Relaxed crystal structures

Ca(OH)2 (P-3m1), relaxed in HSE06+D3:
{"group": "P-3m1", "cell": {"a": 3.558, "c": 4.749}, "sites": [["Ca", "1a", 0, 0, 0], ["O", "2d", "1/3", "2/3", 0.24], ["H", "2d", "1/3", "2/3", 0.4418]]}

Li2CaO2 (P-3m1), relaxed in HSE06+D3:
{"group": "P-3m1", "cell": {"a": 3.268, "c": 5.341}, "sites": [["Ca", "1a", 0, 0, 0], ["O", "2d", "1/3", "2/3", 0.2582], ["Li", "2d", "1/3", "2/3", 0.6156]]}

Na2CaO2 (P-3m1), relaxed in HSE06+D3:
{"group": "P-3m1", "cell": {"a": 3.554, "c": 5.892}, "sites": [["Ca", "1a", 0, 0, 0], ["O", "2d", "1/3", "2/3", 0.2213], ["Na", "2d", "1/3", "2/3", 0.633]]}

Ca2H2O (P-3m1), relaxed in HSE06+D3:
{"group": "P-3m1", "cell": {"a": 3.523, "c": 5.821}, "sites": [["O", "1a", 0, 0, 0], ["Ca", "2d", "1/3", "2/3", 0.2263], ["H", "2d", "1/3", "2/3", 0.623]]}
